Relaxed crystal structures

BiO(AsO4) (C2/c), relaxed in r2SCAN+rVV10:
{"group": "C2/c", "cell": {"a": 6.98, "b": 8.733, "c": 7.38, "beta": 115.11}, "sites": [["Bi", "4b", 0, 0.5, 0], ["As", "4e", 0, 0.1763, 0.25], ["O", "8f", 0.1816, 0.0672, 0.4298], ["O", "8f", 0.122, 0.2868, 0.1412], ["O", "4e", 0, 0.5999, 0.25]]}

BiO(AsO4) (Cc), relaxed in r2SCAN+rVV10:
{"group": "Cc", "cell": {"a": 12.788, "b": 5.187, "c": 5.362, "beta": 106.97}, "sites": [["Bi", "4a", 0.14, 0.2668, 0.26], ["As", "4a", 0.8674, 0.6797, 0.6551], ["O", "4a", 0.9855, 0.1256, 0.2346], ["O", "4a", 0.0986, 0.3793, 0.8837], ["O", "4a", 0.902, 0.5851, -0.0092], ["O", "4a", 0.3043, 0.3981, 0.4098], ["O", "4a", 0.7166, 0.572, 0.618]]}

Bi2Cr4O15 (C2), relaxed in r2SCAN+rVV10:
{"group": "C2", "cell": {"a": 9.168, "b": 4.749, "c": 15.13, "beta": 100.28}, "sites": [["Bi", "4c", 0.4745, 0.991, 0.2499], ["Cr", "4c", 0.0965, -0.064, 0.1028], ["Cr", "4c", 0.8153, 0.9814, 0.3756], ["O", "2a", 0, 0.057, 0], ["O", "4c", 0.2628, 0.0619, 0.1232], ["O", "4c", 1.0056, 0.0236, 0.183], ["O", "4c", 0.1028, 0.6008, 0.1041], ["O", "4c", 0.6549, 0.8082, 0.3477], ["O", "4c", 0.9543, 0.7665, 0.3668], ["O", "4c", 0.8078, 0.2403, 0.2974], ["O", "4c", 0.8362, 1.1042, 0.4727]]}

Bi2Mn4O17 (P-1), relaxed in r2SCAN+rVV10:
{"group": "P-1", "cell": {"a": 10.288, "b": 5.412, "c": 6.797, "alpha": 71.32, "beta": 78.59, "gamma": 68.67}, "sites": [["Bi", "2i", 0.1946, -0.0643, 0.0744], ["Mn", "2i", 0.887, 0.3738, 0.3421], ["Mn", "2i", 0.405, 0.2238, 0.2407], ["O", "1a", 0, 0, 0], ["O", "2i", 0.8088, 0.6952, 0.2453], ["O", "2i", 0.8117, 0.1997, 0.2887], ["O", "2i", 0.0467, 0.2958, 0.2385], ["O", "2i", 0.8863, 0.3038, 0.5918], ["O", "2i", 0.351, -0.037, 0.3269], ["O", "2i", 0.5558, 0.1429, 0.1149], ["O", "2i", 0.2922, 0.4637, 0.0836], ["O", "2i", 0.4119, 0.3346, 0.4238]]}

Bi2Cr5O18 (C2), relaxed in r2SCAN+rVV10:
{"group": "C2", "cell": {"a": 8.033, "b": 5.52, "c": 17.034, "beta": 97.55}, "sites": [["Bi", "4c", 0.3312, 0, 0.2964], ["Cr", "4c", 0.6952, 0.0058, 0.4074], ["Cr", "4c", 0.9209, 0.0596, 0.169], ["Cr", "2a", 0, 0.2974, 0], ["O", "4c", 0.5074, 0.8828, 0.4048], ["O", "4c", 0.8256, 0.8188, 0.3681], ["O", "4c", 0.6644, 0.2477, 0.346], ["O", "4c", 0.7699, 0.0783, 0.4938], ["O", "4c", 0.8805, 0.7775, 0.1779], ["O", "4c", 0.7543, 0.2171, 0.1707], ["O", "4c", 0.0524, 0.1558, 0.2452], ["O", "4c", 0.0121, 0.1124, 0.0831], ["O", "4c", 0.1598, 0.4626, 0.0057]]}

Bi2Nb4O13 (Cmc21), relaxed in r2SCAN+rVV10:
{"group": "Cmc2_1", "cell": {"a": 34.813, "b": 5.11, "c": 5.314}, "sites": [["Bi", "8b", 0.1326, 0.229, 0.32], ["Nb", "8b", 0.0521, 0.262, 0.7321], ["Nb", "8b", 0.2097, 0.2424, 0.773], ["O", "4a", 0, 0.3633, 0.6835], ["O", "8b", 0.0483, 0.0587, 0.0179], ["O", "8b", 0.0712, 0.5682, 0.9029], ["O", "8b", 0.1136, 0.1599, 0.7147], ["O", "8b", 0.18, 0.0011, 0.0196], ["O", "8b", 0.1904, 0.5039, 1.0217], ["O", "8b", 0.2576, 0.3963, 0.7662]]}

Bi2V4O13 (Cmc21), relaxed in r2SCAN+rVV10:
{"group": "Cmc2_1", "cell": {"a": 33.608, "b": 5.176, "c": 5.205}, "sites": [["Bi", "8b", 0.123, 0.2366, 0.32], ["V", "8b", 0.0508, 0.2606, 0.8], ["V", "8b", 0.1909, 0.2547, 0.7873], ["O", "4a", 0, 0.3139, 0.7274], ["O", "8b", 0.0488, 0.0568, 0.0443], ["O", "8b", 0.0633, 0.5459, 0.949], ["O", "8b", 0.1094, 0.1868, 0.7366], ["O", "8b", 0.1761, 0.986, 0.0042], ["O", "8b", 0.1737, 0.498, 0.0263], ["O", "8b", 0.2371, 0.2664, 0.7925]]}

Bi2Mo5O18 (C2), relaxed in r2SCAN+rVV10:
{"group": "C2", "cell": {"a": 8.618, "b": 5.28, "c": 17.607, "beta": 105.2}, "sites": [["Bi", "4c", 0.2741, 0, 0.2992], ["Mo", "4c", 0.6718, 0.0066, 0.4197], ["Mo", "4c", 0.8508, 0.0501, 0.1587], ["Mo", "2a", 0, 0.3271, 0], ["O", "4c", 0.4745, 0.8876, 0.4075], ["O", "4c", 0.791, 0.8512, 0.3619], ["O", "4c", 0.6234, 0.282, 0.3565], ["O", "4c", 0.7615, 0.1507, 0.5099], ["O", "4c", 0.8294, 0.7308, 0.1739], ["O", "4c", 0.689, 0.207, 0.1782], ["O", "4c", 0.0088, 0.1564, 0.2379], ["O", "4c", -0.0321, 0.135, 0.0786], ["O", "4c", 0.167, 0.517, 0.0368]]}

Bi2Cr5O18 (P1), relaxed in r2SCAN+rVV10:
{"group": "P1", "cell": {"a": 5.893, "b": 5.938, "c": 12.309, "alpha": 98.04, "beta": 91.61, "gamma": 115.59}, "sites": [["Bi", "1a", 0.53, 0.296, 0.1053], ["Bi", "1a", 0.48, 0.7007, 0.863], ["Cr", "1a", 0.0296, 0.7877, 0.0876], ["Cr", "1a", 0.9815, 0.2099, 0.8804], ["Cr", "1a", 0.5811, 0.8787, 0.3069], ["Cr", "1a", 0.4311, 0.1235, 0.6672], ["Cr", "1a", 0.1223, 0.2021, 0.4692], ["O", "1a", -0.0329, 0.5758, 0.1676], ["O", "1a", 1.0344, 0.4378, 0.8105], ["O", "1a", 0.1059, 0.0697, 0.1566], ["O", "1a", 0.8799, 0.9372, 0.7993], ["O", "1a", 0.7649, 0.6803, 0.0044], ["O", "1a", 0.2618, 0.2961, 0.949], ["O", "1a", 0.282, 0.8254, 0.0211], ["O", "1a", 0.7512, 0.1675, 0.9615], ["O", "1a", 0.5065, 0.6193, 0.2178], ["O", "1a", 0.5255, 0.4125, 0.7355], ["O", "1a", 0.6021, 0.1081, 0.2418], ["O", "1a", 0.3588, 0.9195, 0.7523], ["O", "1a", 0.3724, 0.8305, 0.3883], ["O", "1a", 0.6462, 0.1097, 0.5994], ["O", "1a", 0.8746, 0.968, 0.3783], ["O", "1a", 0.168, 0.0613, 0.5786], ["O", "1a", 0.3689, 0.3117, 0.4094], ["O", "1a", 0.065, 0.4289, 0.5152]]}

Bi2Cr5O18 (P1), relaxed in r2SCAN+rVV10:
{"group": "P1", "cell": {"a": 4.87, "b": 4.955, "c": 16.704, "alpha": 86.07, "beta": 82.32, "gamma": 69.09}, "sites": [["Bi", "1a", 0, 0, 0], ["Bi", "1a", 0.3614, 0.0678, 0.6026], ["Cr", "1a", 0.3798, 0.3423, 0.8889], ["Cr", "1a", 0.6292, 0.5571, 0.1294], ["Cr", "1a", 0.7615, 0.3852, 0.4749], ["Cr", "1a", 0.8996, 0.725, 0.7091], ["Cr", "1a", 0.751, 0.7815, 0.3036], ["O", "1a", 0.9816, 0.9258, 0.6293], ["O", "1a", 0.0665, 0.2821, 0.8913], ["O", "1a", 0.0917, 0.3788, 0.6913], ["O", "1a", 0.0929, 0.3452, 0.4922], ["O", "1a", 0.308, 0.7917, 0.1203], ["O", "1a", 0.3195, 0.6682, 0.9248], ["O", "1a", 0.544, 0.3163, 0.8011], ["O", "1a", 0.539, 0.7996, 0.71], ["O", "1a", 0.5305, 0.5363, 0.5532], ["O", "1a", 0.5764, 0.0895, 0.9533], ["O", "1a", 0.6225, 0.237, 0.1257], ["O", "1a", 0.7581, 0.5929, 0.219], ["O", "1a", 0.6594, 0.5905, 0.3879], ["O", "1a", 0.74, 0.0739, 0.4679], ["O", "1a", 0.8691, 0.5865, 0.053], ["O", "1a", 0.9719, 0.8026, 0.791], ["O", "1a", 0.0665, 0.7963, 0.3047], ["O", "1a", 0.5191, 0.0958, 0.302]]}
